Relaxed crystal structures

MgZnTeSe (I212121), relaxed in r2SCAN+rVV10:
{"group": "I2_12_12_1", "cell": {"a": 6.062, "b": 6.042, "c": 11.932}, "sites": [["Mg", "4c", 0, 0.25, 0.3886], ["Zn", "4c", 0, 0.25, 0.8825], ["Te", "4a", 0.2632, 0, 0.25], ["Se", "4b", 0.25, 0.4802, 0]]}
